Relaxed point defects in ZrO2 (Fm-3m)

Each is one defect in a periodic cell, named by the atoms that it adds and removes. Nearby atoms may have rearranged, and its site needn't be the most stable one. Unless it was free, the lattice is the bulk crystal's, which may come from another functional.

One interstitial Cl atom (ClO40Zr20, charge +1), loosely relaxed in r2SCAN:
61
Lattice="-2.5446 5.0892 7.6338 7.6338 5.0892 2.5446 -7.6338 5.0892 -2.5446" pbc="T T T"
O -3.838 3.705 -1.239
O -6.06 6.794 -0.793
Zr -2.546 2.576 0.023
Zr -2.583 7.441 0.007
Zr -0.34 9.809 -0.017
Zr -5.105 5.068 0.102
O 1.44 4.113 1.131
O -1.327 6.071 1.194
O -1.2 3.566 1.319
O -3.764 3.992 1.264
O 3.764 6.283 1.327
O -3.863 6.511 1.3
O 1.212 6.604 1.267
O -1.378 8.6 1.254
O 3.94 3.814 1.438
O -3.901 9.079 1.357
O 1.156 9.176 1.404
O -6.378 6.169 1.454
Zr -5.131 7.648 2.539
Zr -2.512 5.059 2.6
Zr 2.562 5.098 2.558
Zr 0.053 7.655 2.573
Zr -2.618 10.156 2.562
Zr -0.118 2.5 2.686
O -1.257 6.541 3.69
O 1.246 3.668 3.786
O -3.773 6.181 3.835
O 1.314 6.222 3.782
O -1.299 9.066 3.777
O -6.443 9.166 3.82
O -3.887 11.247 3.823
O -1.241 3.955 3.896
O 6.435 6.075 3.925
O 3.88 6.537 3.855
O -3.873 8.711 3.856
O 1.294 8.727 3.871
O -1.324 11.57 3.881
O -6.302 6.665 3.957
Zr 0.101 5.135 4.999
Zr -2.536 7.625 5.03
Zr 2.612 7.642 5.097
Zr -5.09 10.14 5.122
Zr -0.072 10.133 5.076
Zr -2.579 12.693 5.115
O -1.582 5.923 5.956
O -1.143 8.618 6.245
O 1.19 6.651 6.284
O 3.931 8.682 6.274
O -6.304 11.35 6.315
O -3.884 6.475 6.445
O -3.789 9.019 6.372
O 1.4 9.219 6.39
O -1.218 11.189 6.395
O -3.779 11.538 6.366
O -1.44 13.68 6.532
Zr -2.525 10.153 7.635
Cl -1.281 6.377 7.691
Zr 0.359 8.013 7.65
Zr 2.551 10.391 7.69
Zr -0.023 12.756 7.683
O 3.709 8.929 8.742

One interstitial Cl atom (ClO40Zr20, atomic moments summing to 0.9 μB), loosely relaxed in r2SCAN:
61
Lattice="-2.5446 5.0892 7.6338 7.6338 5.0892 2.5446 -7.6338 5.0892 -2.5446" pbc="T T T"
O -6.414 6.544 -1.276
Zr -2.496 2.484 -0.01
Zr -0.073 5.085 0.037
Zr -0.012 10.135 0.036
Zr -5.153 5.165 0.089
Zr -2.576 7.701 0.059
O -1.289 3.638 1.136
O -3.815 4.044 1.243
O 1.258 3.979 1.175
O -3.762 9.147 1.239
O 3.754 3.564 1.293
O 3.869 6.131 1.298
O -6.477 6.22 1.299
O -1.26 6.25 1.293
O 1.306 6.462 1.262
O -3.862 6.591 1.253
O -1.259 8.744 1.274
O 1.338 9.107 1.399
Zr -0.052 2.597 2.517
Zr 2.548 5.002 2.469
Zr -2.54 5.106 2.473
Zr 0.043 7.71 2.538
Zr -5.064 7.699 2.573
Zr -2.522 10.241 2.553
Cl -8.169 8.112 2.904
O -0.946 4.361 3.395
O -1.584 11.87 3.536
O 1.423 3.65 3.711
O 6.377 6.173 3.739
O 1.444 6.282 3.721
O -3.675 8.702 3.739
O -6.154 9.206 3.727
O -1.151 9.257 3.742
O -3.741 6.184 3.787
O 3.912 6.6 3.869
O -1.12 6.733 3.908
O 1.305 8.748 3.887
O -3.925 11.23 3.869
Zr 0.184 5.289 4.936
Zr -2.548 7.636 5.064
Zr 2.616 7.668 5.073
Zr -2.83 12.531 5.141
Zr -5.129 10.128 5.168
Zr 0.074 10.079 5.165
O -1.489 10.926 6.144
O -3.747 6.52 6.337
O 1.252 6.635 6.279
O -1.13 8.459 6.259
O -6.298 8.666 6.348
O 3.948 8.743 6.335
O -3.746 9.052 6.281
O -6.468 11.185 6.321
O -1.197 5.771 6.371
O 1.38 9.11 6.399
O -4.005 11.544 6.435
O 1.352 11.641 6.457
O -1.903 13.198 7.073
Zr 2.622 10.21 7.587
Zr 0.006 7.541 7.671
Zr 0.069 12.646 7.815
O 3.713 9.068 8.878

Cu in place of one Zr atom (CuO40Zr19, charge -1), loosely relaxed in r2SCAN:
60
Lattice="-2.5446 5.0892 7.6338 7.6338 5.0892 2.5446 -7.6338 5.0892 -2.5446" pbc="T T T"
O -3.912 6.156 -1.3
Zr -2.563 2.534 0
Zr -5.139 5.013 -0.049
Zr 0.055 5.024 0.029
Zr -2.506 7.676 0.098
O 1.139 1.415 1.113
O -1.224 3.538 1.208
O -6.4 6.133 1.192
O -1.283 6.089 1.217
O 1.232 6.498 1.249
O -3.831 6.583 1.248
O -3.829 4.025 1.291
O 1.347 3.954 1.314
O 3.751 6.148 1.298
O 1.288 8.994 1.289
O -3.876 9.13 1.27
O -1.444 8.572 1.538
Zr -2.545 5.115 2.518
Zr 0.05 7.645 2.536
Zr -0.022 2.51 2.553
Zr 2.535 5.098 2.58
Zr -5.074 7.644 2.575
Zr -2.529 10.137 2.572
O -8.655 8.553 3.621
O -1.284 4.028 3.723
O 6.313 6.037 3.713
O 1.22 3.569 3.837
O -3.8 6.144 3.752
O 1.307 6.152 3.812
O -1.231 6.575 3.803
O -3.76 8.69 3.781
O -6.259 9.159 3.802
O -3.864 11.248 3.809
O -1.33 11.668 3.76
O 3.842 6.588 3.855
O 1.274 8.69 3.865
O -1.263 9.155 3.938
Zr -0.013 5.04 5.089
Zr -2.498 7.637 5.062
Zr 2.567 7.628 5.148
Zr -5.089 10.217 5.104
Zr 0.045 10.178 5.129
Zr -2.5 12.757 5.119
O -4.026 6.782 6.149
O -1.423 6.013 6.259
O 1.19 6.588 6.326
O -3.783 9.249 6.331
O -1.311 11.175 6.345
O -3.872 11.829 6.335
O -1.274 8.607 6.435
O -6.346 8.712 6.36
O 1.27 9.131 6.402
O 1.28 11.667 6.359
O 3.777 8.713 6.481
Cu -2.537 5.473 7.626
Zr 0.08 7.659 7.674
Zr 2.635 10.224 7.721
Zr -0.02 12.723 7.665
O 1.415 8.704 8.883
O 4.023 9.37 9.106

Cu in place of one Zr atom (CuO40Zr19, charge -2, atomic moments summing to 1 μB), loosely relaxed in r2SCAN:
60
Lattice="-2.5446 5.0892 7.6338 7.6338 5.0892 2.5446 -7.6338 5.0892 -2.5446" pbc="T T T"
O -3.826 3.586 -1.249
O -6.14 6.678 -1.095
Zr -2.496 2.506 -0.021
Zr -5.088 5.098 -0.032
Zr -2.545 7.646 -0.036
O -3.823 6.599 1.239
O -1.279 3.539 1.292
O 3.798 3.595 1.276
O -3.817 4.036 1.291
O 1.241 4.071 1.269
O -6.339 6.12 1.339
O -1.27 6.086 1.263
O 3.759 6.125 1.303
O 1.244 6.611 1.263
O -3.879 9.154 1.287
O 1.223 9.157 1.32
O -1.459 8.553 1.453
Zr 0.038 2.508 2.505
Zr -2.544 5.085 2.526
Zr -5.075 7.644 2.541
Zr 0.005 7.672 2.549
Zr -2.453 10.181 2.468
Zr 2.509 5.067 2.561
O 6.484 6.037 3.688
O -3.839 6.112 3.732
O 1.242 3.577 3.814
O -1.302 4.066 3.848
O 1.284 6.147 3.837
O -1.273 6.596 3.819
O -8.903 8.736 3.834
O -3.802 8.674 3.827
O 1.286 8.674 3.842
O -6.361 9.154 3.819
O -3.78 11.227 3.818
O -1.28 11.694 3.756
O 3.89 6.586 3.85
O -1.245 9.161 3.874
Zr -5.041 10.174 5.049
Zr -0.059 5.137 5.144
Zr -2.516 7.64 5.114
Zr 2.578 7.637 5.086
Zr 0.031 10.191 5.121
Zr -2.521 12.757 5.087
O -3.979 6.685 6.153
O -1.258 11.278 6.341
O -1.263 6.245 6.371
O 1.309 6.594 6.375
O -1.282 8.746 6.394
O 3.807 8.682 6.392
O 1.273 9.135 6.373
O -3.809 9.162 6.39
O -6.266 11.198 6.357
O -3.769 11.705 6.368
O 1.276 11.709 6.405
Zr -0.017 7.617 7.613
Zr -2.531 10.218 7.611
Cu -2.509 15.03 7.602
Zr 2.569 10.201 7.679
Zr -0.007 12.763 7.657
O 3.785 9.158 8.95

One interstitial H atom (HO40Zr20, charge +1), loosely relaxed in r2SCAN:
61
Lattice="-2.5446 5.0892 7.6338 7.6338 5.0892 2.5446 -7.6338 5.0892 -2.5446" pbc="T T T"
O -6.074 5.912 -1.561
O -3.815 4.053 -1.252
Zr -2.534 2.542 -0.009
Zr -0.021 5.078 0.024
Zr -2.564 7.634 0.027
Zr -5.039 5.03 0.147
O -6.329 6.562 1.105
O -1.11 1.485 1.221
O 1.243 3.47 1.293
O -3.836 3.611 1.277
O -1.306 4.031 1.316
O 1.264 6.069 1.288
O -3.801 6.168 1.308
O -1.267 6.575 1.263
O 1.268 8.61 1.331
O -3.859 8.708 1.259
O -1.313 9.117 1.29
Zr -5.133 7.66 2.54
Zr -0.088 2.641 2.633
Zr -2.548 5.125 2.598
Zr 2.553 5.082 2.572
Zr -0.002 7.613 2.564
Zr -2.562 10.177 2.578
O 1.232 4.039 3.842
O -1.263 6.185 3.806
O 3.89 6.165 3.8
O -3.829 6.599 3.816
O 1.306 6.568 3.83
O -6.382 8.715 3.835
O -1.281 8.736 3.824
O -3.843 9.136 3.804
O -1.288 11.3 3.81
O -3.826 11.673 3.827
O -1.308 3.668 3.885
O 1.26 9.109 3.865
O -8.909 9.161 3.884
Zr -0.028 5.129 5.132
Zr 2.536 7.637 5.114
Zr -2.551 7.657 5.08
Zr -5.095 10.202 5.119
Zr -0.047 10.191 5.082
Zr -2.579 12.724 5.125
H -8.097 10.41 5.512
O -3.875 6.176 6.338
O -1.285 6.631 6.303
O 1.271 11.271 6.28
O 1.248 6.176 6.397
O -3.811 8.715 6.375
O 1.288 8.733 6.355
O 3.805 9.132 6.373
O -1.255 9.156 6.384
O -3.785 11.253 6.363
O -6.297 11.706 6.364
O -1.274 11.686 6.359
Zr 0.028 7.698 7.618
Zr 2.491 10.208 7.585
Zr -0.03 12.724 7.65
O 3.796 8.724 8.922
O 1.24 9.154 8.878
O 1.258 11.685 8.892
Zr 4.918 10.152 10.119

One interstitial H atom (HO40Zr20, charge -3, atomic moments summing to 1.4 μB), loosely relaxed in r2SCAN:
61
Lattice="-2.5446 5.0892 7.6338 7.6338 5.0892 2.5446 -7.6338 5.0892 -2.5446" pbc="T T T"
O -3.921 3.667 -1.232
O -4.099 6.273 -1.231
Zr -2.543 2.508 0.005
Zr -2.543 7.625 -0.003
Zr 0.014 0.144 0.084
Zr -4.924 4.969 0.212
O 1.478 4.436 0.943
O 0.933 1.895 1.065
O -6.327 6.243 1.107
O -3.896 9.069 1.13
O -1.162 3.666 1.229
O -0.984 6.271 1.227
O -1.355 8.701 1.307
O -3.742 6.488 1.393
O -3.745 3.893 1.541
O 1.618 6.983 1.478
O 1.077 9.523 1.594
Zr -5.241 7.747 2.305
Zr -2.317 5.19 2.4
Zr 2.525 5.234 2.462
H -7.648 7.442 2.508
Zr 0.093 7.794 2.534
Zr -2.631 10.031 2.569
Zr -0.221 2.402 2.739
O 1.212 3.766 3.538
O -3.625 8.295 3.485
O -4.201 10.818 3.584
O -1.126 6.541 3.744
O 3.773 6.559 3.74
O -6.266 9.047 3.744
O -5.986 6.452 3.784
O -1.188 9.111 3.777
O -1.68 11.533 3.845
O -1.372 3.964 3.888
O 1.306 6.184 3.897
O 6.223 6.173 3.878
O 1.367 8.742 3.93
O -3.448 5.734 4.035
O -8.839 8.85 4.097
Zr -2.554 7.507 4.998
Zr -0.001 5.146 5.088
Zr -0.001 10.279 5.084
Zr 2.551 7.514 5.181
Zr -5.314 10.28 5.23
Zr -2.386 12.841 5.321
O -3.883 8.983 6.085
O -1.366 8.744 6.235
O -3.88 11.577 6.235
O -1.311 6.181 6.278
O 1.12 6.54 6.429
O -3.777 6.559 6.437
O 1.192 9.113 6.384
O -1.293 11.335 6.519
O 3.625 8.289 6.692
Zr -2.702 10.058 7.42
Zr 0.223 12.586 7.457
Zr -0.095 7.799 7.638
Zr 2.628 10.03 7.6
O 1.41 11.258 8.84
O 1.364 8.696 8.861
O 3.898 9.07 9.038

One interstitial He atom (HeO16Zr8), relaxed in r2SCAN with the lattice free:
25
Lattice="5.1105 0 -5.2174 -5.1106 -5.1106 0 -5.1106 5.1106 0.0001" pbc="T T T"
O -1.207 -3.782 -4.207
O -3.901 -1.365 -4.2
O 1.258 -1.316 -4.207
O -1.158 1.378 -4.2
O -1.28 -1.244 -3.678
O 1.344 1.243 -3.689
O -3.78 1.256 -3.678
O -1.293 3.88 -3.689
Zr 2.581 0.006 -2.661
Zr -5.085 -2.549 -2.639
Zr 0.026 -2.549 -2.639
Zr -2.53 0.006 -2.617
O -3.767 -1.231 -1.588
O -1.293 1.243 -1.588
O -6.39 1.256 -1.6
O -3.78 3.867 -1.6
O -3.901 -3.733 -1.078
O -6.269 -1.365 -1.078
O -1.207 -1.316 -1.071
O -3.852 1.329 -1.071
Zr -2.53 -2.532 -0.03
He -7.64 0.006 -0.03
Zr -5.068 0.006 -0.03
Zr 0.009 0.006 -0.03
Zr -2.53 2.545 -0.03
